Relaxed structures: HfSe2I2

In HfSe2I2, a fraction x of the I atoms was replaced by Br. Every composition used one cell of 10 atoms with 4 of these sites, and the atoms and the lattice relaxed.

HfSe2I2 (C2/m), relaxed in r2SCAN+D3(BJ) (our DFT code):
{"group": "C2/m", "cell": {"a": 7.263, "b": 12.693, "c": 7.498, "beta": 110.7}, "sites": [["Hf", "4g", 0, 0.1354, 0], ["I", "8j", 0.2369, 0.2059, 0.7581], ["Se", "4i", 0.1212, 0, 0.3062], ["Se", "4i", 0.1907, 0.5, 0.89]]}

HfSe2I2 (C2/m), relaxed in BEEF-vdW (VASP):
{"group": "C2/m", "cell": {"a": 7.427, "b": 12.814, "c": 8.014, "beta": 111.43}, "sites": [["Hf", "4g", 0, 0.1351, 0], ["I", "8j", 0.233, 0.2067, 0.7698], ["Se", "4i", 0.1231, 0, 0.2909], ["Se", "4i", 0.195, 0.5, 0.8974]]}

HfSe2I2 (C2/m), relaxed in HSE06+D3(BJ) (our DFT code):
{"group": "C2/m", "cell": {"a": 7.094, "b": 12.565, "c": 7.247, "beta": 111.47}, "sites": [["Hf", "4g", 0, 0.135, 0], ["I", "8j", 0.2352, 0.2045, 0.7519], ["Se", "4i", 0.13, 0, 0.3183], ["Se", "4i", 0.1809, 0.5, 0.8842]]}

Hf2Se4I3Br (P1), relaxed in rVV10 (our DFT code):
10
Lattice="3.7905 6.3354 0.0155 -7.2671 -0.0732 0.0173 1.2538 -2.2616 6.8671" pbc="T T T"
Se -0.967 1.761 0.741
I -4.562 2.892 1.718
I -0.064 5.485 1.771
Se -0.05 0.076 2.166
Se -2.209 3.99 4.694
I 2.426 1.113 5.137
Br -2.211 -1.617 5.325
Se -1.261 2.284 6.078
Hf -4.489 -1.48 6.87
Hf 3.527 3.24 6.866

Hf2Se4I3Br (P1), relaxed in BEEF-vdW (VASP):
10
Lattice="3.7402 6.3789 -0.0311 -7.28 -0.0081 -0.1036 1.3946 -2.4235 7.4277" pbc="T T T"
Se -0.967 1.745 0.678
I -4.663 3.011 1.598
I -0.145 5.621 1.67
Se -0.081 0.118 2.144
Se -2.09 3.888 5.103
I 2.599 0.941 5.651
Br -2.061 -1.794 5.824
Se -1.182 2.241 6.538
Hf -4.363 -1.577 7.315
Hf 3.622 3.119 7.372

Hf2Se4I3Br (P1), relaxed in r2SCAN+D3(BJ)-ATM (our DFT code):
10
Lattice="3.7318 6.2901 0.0149 -7.1984 -0.0464 0.0109 1.2563 -2.2595 6.9858" pbc="T T T"
Se -0.952 1.725 0.726
I -4.558 2.908 1.698
I -0.088 5.49 1.753
Se -0.053 0.087 2.123
Se -2.187 3.96 4.844
I 2.435 1.08 5.263
Br -2.178 -1.635 5.463
Se -1.266 2.302 6.208
Hf -4.429 -1.456 6.981
Hf 3.482 3.2 6.984

Hf2Se4I3Br (P1), relaxed in HSE06+D3(BJ) (our DFT code):
10
Lattice="3.7161 6.1791 -0.001 -7.1048 -0.083 -0.0211 1.2591 -2.2413 6.6905" pbc="T T T"
Se -0.953 1.73 0.724
I -4.473 2.826 1.643
I -0.067 5.356 1.693
Se -0.069 0.105 2.126
Se -2.095 3.81 4.507
I 2.42 1.035 4.989
Br -2.112 -1.625 5.155
Se -1.18 2.163 5.868
Hf -4.352 -1.488 6.657
Hf 3.49 3.121 6.671

HfSe2IBr (C2), relaxed in rVV10 (our DFT code):
{"group": "C2", "cell": {"a": 7.01, "b": 12.724, "c": 7.183, "beta": 108.04}, "sites": [["Br", "4c", 0.2476, 0.7096, 0.2227], ["Hf", "2a", 0, 0.1368, 0], ["Hf", "2a", 0, 0.8617, 0], ["I", "4c", 0.2448, 0.792, 0.7377], ["Se", "4c", 0.11, 0.0004, 0.3193], ["Se", "4c", 0.1805, 0.4988, 0.8878]]}

HfSe2IBr (C2), relaxed in BEEF-vdW (VASP):
{"group": "C2", "cell": {"a": 7.138, "b": 12.666, "c": 7.764, "beta": 109.99}, "sites": [["Br", "4c", 0.2414, 0.2116, 0.7909], ["Hf", "2a", 0, 0.1367, 0], ["Hf", "2a", 0, 0.8612, 0], ["I", "4c", 0.2331, 0.7909, 0.7548], ["Se", "4c", 0.1201, 0.9996, 0.2966], ["Se", "4c", 0.187, 0.499, 0.8975]]}

HfSe2IBr (C2), relaxed in r2SCAN+D3(BJ)-ATM (our DFT code):
{"group": "C2", "cell": {"a": 6.988, "b": 12.568, "c": 7.291, "beta": 107.78}, "sites": [["Br", "4c", 0.2492, 0.7108, 0.2162], ["Hf", "2a", 0, 0.1373, 0], ["Hf", "2a", 0, 0.8611, 0], ["I", "4c", 0.2426, 0.791, 0.7437], ["Se", "4c", 0.1088, 0.9999, 0.3084], ["Se", "4c", 0.1861, 0.4991, 0.8914]]}

HfSe2IBr (C2), relaxed in HSE06+D3(BJ) (our DFT code):
{"group": "C2", "cell": {"a": 6.838, "b": 12.445, "c": 7.024, "beta": 109.31}, "sites": [["Br", "4c", 0.2452, 0.2093, 0.774], ["Hf", "2a", 0, 0.1366, 0], ["Hf", "2a", 0, 0.8615, 0], ["I", "4c", 0.2385, 0.7923, 0.7374], ["Se", "4c", 0.1209, 0.0004, 0.3226], ["Se", "4c", 0.175, 0.4989, 0.8842]]}

Hf2Se4IBr3 (P1), relaxed in rVV10 (our DFT code):
10
Lattice="3.7937 6.06 -0.0896 -7.2472 -0.089 0.0629 1.2026 -2.2453 6.659" pbc="T T T"
Hf 2.272 5.18 -0.052
Hf -5.732 0.782 0.062
Se -0.987 1.711 0.8
Br 0.012 5.39 1.511
Br -4.685 2.752 1.615
Se 0.01 0.05 2.204
Se -2.231 3.626 4.472
I -2.229 -1.572 4.917
Br 2.373 0.967 5.062
Se -1.258 1.988 5.912

Hf2Se4IBr3 (P1), relaxed in BEEF-vdW (VASP):
10
Lattice="3.7348 6.0915 -0.2719 -7.2512 -0.0189 0.0274 1.2658 -2.5023 7.2446" pbc="T T T"
Hf 2.215 5.216 -0.216
Hf -5.741 0.848 0.009
Se -0.974 1.711 0.721
Br -0.041 5.529 1.332
Br -4.748 2.897 1.493
Se -0.014 0.125 2.188
Se -2.22 3.397 4.864
I -2.165 -1.872 5.454
Br 2.438 0.667 5.553
Se -1.27 1.835 6.357

Hf2Se4IBr3 (P1), relaxed in r2SCAN+D3(BJ)-ATM (our DFT code):
10
Lattice="3.7332 6.0075 -0.1059 -7.1718 -0.0632 0.0647 1.1974 -2.2508 6.7668" pbc="T T T"
Hf 2.224 5.136 -0.067
Hf -5.668 0.8 0.062
Se -0.965 1.681 0.784
Br -0.003 5.382 1.478
Br -4.668 2.768 1.593
Se 0 0.063 2.166
Se -2.219 3.581 4.607
I -2.201 -1.597 5.035
Br 2.363 0.919 5.183
Se -1.268 1.987 6.019

Hf2Se4IBr3 (P1), relaxed in HSE06+D3(BJ) (our DFT code):
10
Lattice="3.712 5.9227 -0.1056 -7.0826 -0.0928 0.0429 1.1912 -2.2236 6.5055" pbc="T T T"
Hf 2.222 5.061 -0.07
Hf -5.601 0.76 0.043
Se -0.971 1.685 0.784
Br 0.006 5.278 1.46
Br -4.577 2.698 1.554
Se -0.009 0.075 2.159
Se -2.144 3.485 4.325
I -2.154 -1.584 4.793
Br 2.345 0.899 4.926
Se -1.204 1.898 5.734

HfSe2Br2 (C2/m), relaxed in r2SCAN+D3(BJ)-ATM (our DFT code):
{"group": "C2/m", "cell": {"a": 6.735, "b": 12.4, "c": 7.062, "beta": 111.42}, "sites": [["Br", "8j", 0.2283, 0.213, 0.7611], ["Hf", "4g", 0, 0.1405, 0], ["Se", "4i", 0.133, 0, 0.3256], ["Se", "4i", 0.1671, 0.5, 0.8836]]}

HfSe2Br2 (C2/m), relaxed in HSE06+D3(BJ) (our DFT code):
{"group": "C2/m", "cell": {"a": 6.618, "b": 12.277, "c": 6.836, "beta": 111.89}, "sites": [["Br", "8j", 0.2264, 0.212, 0.7543], ["Hf", "4g", 0, 0.1401, 0], ["Se", "4i", 0.1394, 0, 0.3366], ["Se", "4i", 0.1594, 0.5, 0.8787]]}
